Relaxed crystal structures

Ni9S8 (Fm-3m), relaxed in r2SCAN:
{"group": "Fm-3m", "cell": {"a": 10.005}, "sites": [["Ni", "4b", 0.5, 0.5, 0.5], ["Ni", "32f", 0.1269, 0.1269, 0.1269], ["S", "8c", 0.25, 0.25, 0.25], ["S", "24e", 0.2572, 0, 0]]}

Ni15S32 (R-3), relaxed in r2SCAN:
{"group": "R-3", "cell": {"a": 16.059, "c": 9.8}, "sites": [["Ni", "9e", 0.5, 0, 0], ["Ni", "18f", 0.9156, 0.8332, 0.3316], ["Ni", "18f", 0.7501, -0.0002, -0.0013], ["S", "6c", 0, 0, 0.3938], ["S", "18f", 0.8332, 0.6668, 0.0611], ["S", "18f", 0.8668, 0.8794, 0.1318], ["S", "18f", 0.7977, 0.9495, 0.2019], ["S", "18f", 0.035, 0.7151, 0.4645], ["S", "18f", 0.9643, 0.785, 0.5343]]}

Ni7S16 (R-3), relaxed in r2SCAN:
{"group": "R-3", "cell": {"a": 8.02, "c": 19.511}, "sites": [["Ni", "3b", 0, 0, 0.5], ["Ni", "9d", 0.5, 0, 0.5], ["Ni", "9e", 0.5, 0, 0], ["S", "6c", 0, 0, 0.1958], ["S", "6c", 0, 0, 0.302], ["S", "18f", 0.7326, 0.7561, 0.0662], ["S", "18f", 0.5936, 0.8949, 0.1011]]}

Ni15S32 (C2/m), relaxed in r2SCAN:
{"group": "C2/m", "cell": {"a": 14.702, "b": 14.095, "c": 9.22, "beta": 128.85}, "sites": [["Ni", "2b", 0, 0.5, 0], ["Ni", "2c", 0, 0, 0.5], ["Ni", "2d", 0, 0.5, 0.5], ["Ni", "4g", 0, 0.2472, 0], ["Ni", "4h", 0, 0.2499, 0.5], ["Ni", "8j", 0.2497, 0.1241, 0.0003], ["Ni", "8j", 0.2491, 0.1256, 0.4985], ["S", "4i", 0.1956, 0, 0.1049], ["S", "4i", 0.195, 0, 0.6034], ["S", "4i", 0.6961, 0, 0.1067], ["S", "4i", 0.6943, 0, 0.6083], ["S", "8j", 0.1951, 0.2491, 0.1046], ["S", "8j", 0.1952, 0.2501, 0.6058], ["S", "8j", 0.0522, 0.1271, 0.7113], ["S", "8j", 0.0543, 0.3752, 0.7147], ["S", "8j", 0.0556, 0.1246, 0.2181], ["S", "8j", 0.0549, 0.3745, 0.2146]]}

Ni11S24 (P2/m), relaxed in PBEsol:
{"group": "P2/m", "cell": {"a": 7.12, "b": 10.371, "c": 7.118, "beta": 101.33}, "sites": [["Ni", "2i", 0, 0.3278, 0], ["Ni", "1g", 0.5, 0, 0.5], ["Ni", "2l", 0.5, 0.3343, 0.5], ["Ni", "2j", 0.5, 0.1642, 0], ["Ni", "1e", 0.5, 0.5, 0], ["Ni", "2k", 0, 0.1692, 0.5], ["Ni", "1f", 0, 0.5, 0.5], ["S", "2m", 0.2886, 0, 0.8986], ["S", "2m", 0.7839, 0, 0.3958], ["S", "4o", 0.2878, 0.3316, 0.9012], ["S", "4o", 0.7859, 0.3331, 0.3987], ["S", "2n", 0.3988, 0.5, 0.2858], ["S", "2n", 0.9017, 0.5, 0.7887], ["S", "4o", 0.397, 0.1683, 0.2896], ["S", "4o", 0.8986, 0.1663, 0.781]]}

Ni11S24 (P2/m), relaxed in r2SCAN:
{"group": "P2/m", "cell": {"a": 7.35, "b": 10.527, "c": 7.339, "beta": 102.11}, "sites": [["Ni", "2i", 0, 0.3296, 0], ["Ni", "1g", 0.5, 0, 0.5], ["Ni", "2l", 0.5, 0.3327, 0.5], ["Ni", "2j", 0.5, 0.1645, 0], ["Ni", "1e", 0.5, 0.5, 0], ["Ni", "2k", 0, 0.1686, 0.5], ["Ni", "1f", 0, 0.5, 0.5], ["S", "2m", 0.2889, 0, 0.8931], ["S", "2m", 0.7812, 0, 0.3927], ["S", "4o", 0.2858, 0.3324, 0.8951], ["S", "4o", 0.7846, 0.3329, 0.3939], ["S", "2n", 0.3932, 0.5, 0.286], ["S", "2n", 0.8942, 0.5, 0.7864], ["S", "4o", 0.3912, 0.1689, 0.2882], ["S", "4o", 0.8934, 0.1659, 0.7815]]}
